Relaxed surfaces of AgNaSc2O4 (P-3m1)

Miller indices refer to the conventional cell with roughly a = 3.2 Å, c = 11.6 Å. A slab's termination, or an adsorbate's site, needn't be the most stable one. Unless it was free, the lattice is the bulk crystal's, which may come from another functional.

A (01-12) slab (5 Ag, 5 Na, 20 O and 10 Sc atoms), relaxed in r2SCAN+rVV10:
40
Lattice="3.1666 0 0 0 12.7863 0 0 0 26.5855" pbc="T T F"
O 0 1.904 7.575
Sc 1.583 3.066 8.015
Na 1.583 6.368 8.224
O 0 4.549 8.252
Ag 0 0.031 8.432
O 0 8.178 8.538
Sc 1.583 9.417 8.897
O 0 10.847 9.121
O 1.583 3.079 10.037
Sc 0 4.437 10.343
O 1.583 5.794 10.725
Ag 1.583 1.183 10.848
Na 0 7.543 10.855
O 1.583 9.354 10.932
Sc 0 10.782 11.241
O 1.583 12.064 11.642
O 0 4.25 12.459
Sc 1.583 5.557 12.845
O 0 6.95 13.213
Ag 0 2.353 13.293
Na 1.583 8.746 13.293
O 0 10.542 13.373
Sc 1.583 11.934 13.741
O 0 0.455 14.126
O 1.583 5.428 14.944
Sc 0 6.71 15.344
Ag 1.583 3.523 15.738
O 1.583 8.138 15.654
Na 0 9.948 15.731
O 1.583 11.698 15.861
Sc 0 0.268 16.242
O 1.583 1.626 16.548
O 0 6.645 17.464
Sc 1.583 8.074 17.689
O 0 9.313 18.048
Ag 0 4.674 18.153
O 0 0.156 18.333
Na 1.583 11.124 18.361
Sc 1.583 1.639 18.571
O 0 2.801 19.01

A (01-13) slab (10 Ag, 10 Na, 40 O and 20 Sc atoms), relaxed in r2SCAN+rVV10:
80
Lattice="6.3332 0 0 -1.5833 14.1807 0 0 0 26.0683" pbc="T T F"
Ag -0.001 0.3 8.089
O 1.582 3.336 8.501
O 4.751 3.337 8.501
Na -0.003 7.878 8.458
Na 3.17 7.877 8.459
O 1.583 9.647 8.473
O 4.75 9.681 8.469
Sc 0.023 10.982 8.603
Sc 3.144 10.981 8.603
O 1.584 12.357 8.611
O 4.75 12.405 8.565
Sc 0.001 4.583 8.792
Sc 3.166 4.58 8.785
O 1.583 6.044 8.778
O 4.75 6.046 8.778
Ag 1.64 1.713 9.744
Ag 4.693 1.714 9.744
O -0.009 11.286 10.635
O 3.176 11.286 10.635
Sc 1.584 12.755 10.582
Sc 4.75 12.71 10.672
O 0 4.892 10.781
O 3.167 4.893 10.777
Na 4.75 9.464 10.837
O -0.006 14.117 10.815
O 3.173 14.117 10.815
Sc 1.583 6.31 10.875
Sc 4.75 6.307 10.871
Na 1.583 9.471 10.85
O -0.001 7.69 11.009
O 3.167 7.69 11.009
Ag 0.001 3.189 11.953
Ag 3.166 3.197 11.955
O 1.583 12.89 12.809
O 4.75 12.877 12.805
Sc 1.591 0.111 12.912
Sc 4.743 0.112 12.912
O 1.583 6.476 12.971
O 4.75 6.469 12.973
Na 0 11.068 13.034
Na 3.167 11.068 13.034
O 0 1.479 13.097
O 3.167 1.486 13.095
Sc -0.007 7.843 13.156
Sc 3.174 7.843 13.156
O 4.75 9.245 13.259
O 1.583 9.258 13.264
Ag 1.583 4.766 14.115
Ag 4.751 4.758 14.113
O 1.584 0.264 15.059
O 4.749 0.265 15.059
Sc 0 1.645 15.193
Sc 3.166 1.648 15.197
Na 1.583 12.672 15.231
Na 4.75 12.664 15.218
O 1.583 3.063 15.288
O 4.75 3.062 15.291
O 0.006 8.019 15.253
O 3.16 8.019 15.253
Sc 1.583 9.425 15.396
O 0.009 10.85 15.433
O 3.157 10.85 15.434
Sc 4.75 9.381 15.486
Ag -0.057 6.242 16.324
Ag 3.223 6.24 16.324
O 0 1.911 17.291
O 3.166 1.909 17.291
Sc 1.582 3.372 17.277
Sc 4.751 3.375 17.283
O 1.583 9.731 17.504
O 4.75 9.778 17.457
Sc -0.023 11.154 17.465
Sc 3.189 11.154 17.465
Na 1.586 0.077 17.61
Na 4.747 0.078 17.609
O 0.001 4.619 17.567
O 3.165 4.618 17.568
O 1.583 12.455 17.6
O 4.75 12.488 17.595
Ag 1.584 7.655 17.98

A (01-11) slab (8 Ag, 8 Na, 32 O and 16 Sc atoms), relaxed in r2SCAN+rVV10:
64
Lattice="6.3332 0 0 -1.5833 11.8713 0 0 0 25.5727" pbc="T T F"
Na 0 5.845 7.467
O 1.525 7.406 8.036
O 4.808 7.407 8.036
O 0 2.02 8.368
O 3.167 2.001 8.369
Sc 3.167 8.41 8.606
Sc 0 8.56 8.66
Ag 3.186 0.012 8.885
Ag 6.315 0.024 8.876
Sc 1.596 3.004 9.105
Sc 4.738 3.005 9.107
O 1.618 9.843 9.201
O 4.715 9.849 9.198
O 0 4.459 9.54
O 3.167 4.389 9.655
Na 1.618 6.16 10.039
Na 4.716 6.161 10.04
O 3.167 7.944 10.609
O -0.001 7.983 10.624
O 1.565 2.631 11.083
O 4.768 2.628 11.084
Sc 1.592 9.28 11.215
Sc 4.741 9.283 11.213
Ag 1.576 0.604 11.485
Ag 4.757 0.599 11.498
Sc 0 3.927 11.656
Sc 3.167 3.892 11.672
O 3.166 10.445 11.915
O 0.001 10.454 11.88
O 1.581 5.162 12.283
O 4.752 5.161 12.284
Na -0.001 6.894 12.783
Na 3.167 6.877 12.79
O 1.585 8.61 13.289
O 4.748 8.611 13.289
O 0.001 3.327 13.658
O 3.166 3.318 13.693
Sc 3.167 9.844 13.917
Sc 0 9.88 13.9
Ag -0.008 1.302 14.075
Ag 3.174 1.296 14.088
Sc 1.575 4.492 14.358
Sc 4.759 4.489 14.36
O 1.601 11.141 14.49
O 4.732 11.144 14.488
O 3.167 5.789 14.949
O -0.001 5.828 14.964
Na 1.549 7.612 15.533
Na 4.784 7.611 15.532
O 0 9.383 15.918
O 3.167 9.313 16.033
O 1.548 3.929 16.372
O 4.784 3.923 16.374
Sc 1.571 10.767 16.467
Sc 4.762 10.767 16.466
Ag 1.564 1.888 16.688
Ag 4.768 1.877 16.696
Sc 3.167 5.212 16.912
Sc 0 5.361 16.967
O 0 11.771 17.204
O 3.167 11.752 17.205
O 1.641 6.365 17.537
O 4.692 6.365 17.536
Na 3.167 7.927 18.106

A (01-14) slab (12 Ag, 12 Na, 48 O and 24 Sc atoms), relaxed in r2SCAN+rVV10:
96
Lattice="6.3332 0 0 0 15.9291 0 0 0 26.8309" pbc="T T F"
Na 0 7.58 7.338
O 1.525 6.058 7.901
O 4.808 6.058 7.901
Ag 0 0.435 8.049
O 1.614 3.371 8.01
O 4.719 3.371 8.01
Sc 3.167 4.718 8.07
Sc 0 4.589 8.206
O 0 14.374 8.823
O 3.167 14.336 8.878
Sc 1.605 12.979 9.048
Sc 4.728 12.979 9.048
O 3.167 11.635 9.091
O 0 11.654 9.071
Na 1.608 9.927 9.433
Na 4.725 9.927 9.433
Ag 1.669 1.998 9.512
Ag 4.664 1.998 9.512
O 0 8.122 9.752
Sc 1.598 6.715 9.889
Sc 4.735 6.715 9.889
O 3.167 8.117 9.878
O 3.167 5.304 10.008
O 0 5.303 10.091
O 1.578 0.416 10.841
O 4.755 0.416 10.841
Sc 3.167 14.976 10.793
Sc 0 14.95 10.884
O 1.573 13.52 11.023
O 4.76 13.52 11.023
Ag 0 3.808 11.504
Ag 3.167 3.823 11.459
Na 0 11.735 11.464
Na 3.167 11.74 11.478
Sc 3.167 8.53 11.949
Sc 0 8.553 11.932
O 1.584 9.974 11.859
O 4.749 9.974 11.859
O 1.57 7.166 11.964
O 4.763 7.166 11.964
O 3.167 2.289 12.842
Sc 1.59 0.896 12.889
Sc 4.743 0.896 12.889
O 0 2.276 12.875
O 0 15.402 12.967
O 3.167 15.415 12.972
Ag 1.57 5.665 13.415
Ag 4.763 5.665 13.415
Na 1.603 13.63 13.415
Na 4.73 13.63 13.415
Sc 1.59 10.435 13.942
Sc 4.743 10.435 13.942
O 3.167 11.845 13.859
O 0 11.858 13.864
O 3.167 9.042 13.989
O 0 9.054 13.956
Sc 0 2.777 14.899
Sc 3.167 2.801 14.882
O 1.57 4.164 14.867
O 4.763 4.164 14.867
O 1.584 1.357 14.972
O 4.749 1.357 14.972
Ag 0 7.523 15.327
Ag 3.167 7.508 15.371
Na 0 15.525 15.367
Na 3.167 15.52 15.353
O 1.573 13.74 15.808
O 4.76 13.74 15.808
Sc 0 12.31 15.947
O 1.578 10.915 15.99
O 4.755 10.915 15.99
Sc 3.167 12.283 16.038
O 0 6.028 16.74
O 3.167 6.027 16.823
Sc 1.598 4.616 16.942
Sc 4.735 4.616 16.942
O 3.167 3.214 16.953
O 0 3.209 17.079
Ag 1.669 9.333 17.319
Ag 4.664 9.333 17.319
Na 1.608 1.404 17.398
Na 4.725 1.404 17.398
O 3.167 15.625 17.74
Sc 1.605 14.281 17.783
Sc 4.728 14.281 17.783
O 0 15.606 17.76
O 0 12.886 18.008
O 3.167 12.924 17.952
Sc 0 6.742 18.625
Sc 3.167 6.613 18.761
O 1.614 7.96 18.821
O 4.719 7.96 18.821
Ag 0 10.895 18.782
O 1.525 5.273 18.93
O 4.808 5.273 18.93
Na 0 3.751 19.493

A (01-14) slab (6 Ag, 6 Na, 24 O and 12 Sc atoms), relaxed in r2SCAN+rVV10:
48
Lattice="3.1666 0 0 0 15.9291 0 0 0 25.9673" pbc="T T F"
O 0 6.725 7.444
Sc 1.583 5.388 7.608
O 0 4.016 7.674
Na 1.583 2.296 7.857
O 0 0.43 8.446
Ag 1.583 10.737 8.495
O 0 13.636 8.55
Sc 1.583 14.955 8.669
Sc 0 7.407 9.3
O 1.583 8.814 9.381
O 1.583 5.98 9.599
Na 0 4.202 10.007
Ag 0 12.309 10.111
O 1.583 2.406 10.422
Sc 0 1.043 10.483
O 1.583 15.533 10.591
Sc 1.583 9.234 11.445
O 0 10.703 11.405
O 0 7.887 11.561
Na 1.583 6.101 11.95
Ag 1.583 14.059 12.037
O 0 4.286 12.425
O 0 1.485 12.535
Sc 1.583 2.887 12.524
Sc 0 11.154 13.443
O 1.583 12.555 13.432
O 1.583 9.754 13.543
Ag 0 15.91 13.93
Na 0 7.94 14.017
O 1.583 6.153 14.406
Sc 0 4.807 14.522
O 1.583 3.338 14.562
O 0 14.437 15.376
O 0 11.635 15.545
Sc 1.583 12.998 15.485
Ag 1.583 1.732 15.856
Na 1.583 9.838 15.96
O 0 8.06 16.369
O 0 5.227 16.586
Sc 1.583 6.634 16.667
Sc 0 15.014 17.299
O 1.583 0.405 17.417
Ag 0 3.304 17.472
O 1.583 13.61 17.522
Na 0 11.745 18.111
O 1.583 10.025 18.293
Sc 0 8.652 18.359
O 1.583 7.315 18.523

A (0001) slab (2 Ag, 2 Na, 8 O and 4 Sc atoms), relaxed in r2SCAN+rVV10:
16
Lattice="3.1666 0 0 0 5.4847 0 0 0 26.4502" pbc="T T F"
Na 0 0.082 7.736
O 1.583 4.619 8.964
O 0 1.767 9.104
Sc 0 3.613 10.024
Sc 1.583 0.917 10.23
O 1.583 2.78 11.13
O 0 5.418 11.179
Ag 1.583 2.793 13.203
Ag 0 5.434 13.247
O 1.583 2.809 15.271
O 0 5.447 15.32
Sc 0 1.825 16.22
Sc 1.583 4.614 16.427
O 1.583 0.975 17.347
O 0 3.608 17.486
Na 1.583 2.66 18.714

A (01-12) slab (8 Ag, 8 Na, 32 O and 16 Sc atoms), relaxed in r2SCAN+rVV10 with the first 22 atoms held:
64
Lattice="3.1666 0 0 0 12.7863 0 0 0 34.0172" pbc="T T F"
O 0 10.557 13.445
Sc 1.583 11.947 13.797
O 0 0.482 14.181
O 1.583 5.4 14.882
Sc 0 6.721 15.266
O 1.583 8.111 15.618
Ag 1.583 3.529 15.77
Na 0 9.922 15.77
O 1.583 11.733 15.922
Sc 0 0.337 16.274
O 1.583 1.658 16.658
O 0 6.576 17.359
Sc 1.583 7.898 17.743
O 0 9.287 18.095
Ag 0 4.705 18.247
Na 1.583 11.098 18.247
O 0 0.123 18.399
Sc 1.583 1.513 18.751
O 0 2.835 19.135
O 1.583 7.752 19.836
Sc 0 9.074 20.221
O 1.583 10.464 20.573
O 0 1.898 7.538
Sc 1.583 3.062 7.973
O 0 4.547 8.212
Na 1.583 6.385 8.221
Ag 0 0.045 8.438
O 0 8.213 8.557
Sc 1.583 9.448 8.932
O 0 10.876 9.173
O 1.583 3.065 9.995
Sc 0 4.428 10.299
O 1.583 5.784 10.677
Na 0 7.543 10.85
Ag 1.583 1.187 10.855
O 1.583 9.376 10.968
Sc 0 10.8 11.289
O 1.583 12.082 11.698
O 0 4.23 12.41
Sc 1.583 5.537 12.799
O 0 6.938 13.15
Ag 0 2.36 13.298
Na 1.583 8.749 13.298
Ag 1.583 5.875 20.719
Na 0 12.271 20.719
O 1.583 1.296 20.867
Sc 0 2.697 21.218
O 1.583 4.004 21.607
O 0 8.938 22.319
Sc 1.583 10.22 22.728
O 0 11.645 23.049
Na 1.583 0.692 23.168
Ag 0 7.048 23.163
O 0 2.451 23.34
Sc 1.583 3.806 23.718
O 0 5.169 24.022
O 1.583 10.144 24.844
Sc 0 11.573 25.085
O 1.583 0.021 25.46
Ag 1.583 8.189 25.579
Na 0 1.849 25.796
O 1.583 3.687 25.805
Sc 0 5.172 26.044
O 1.583 6.336 26.479
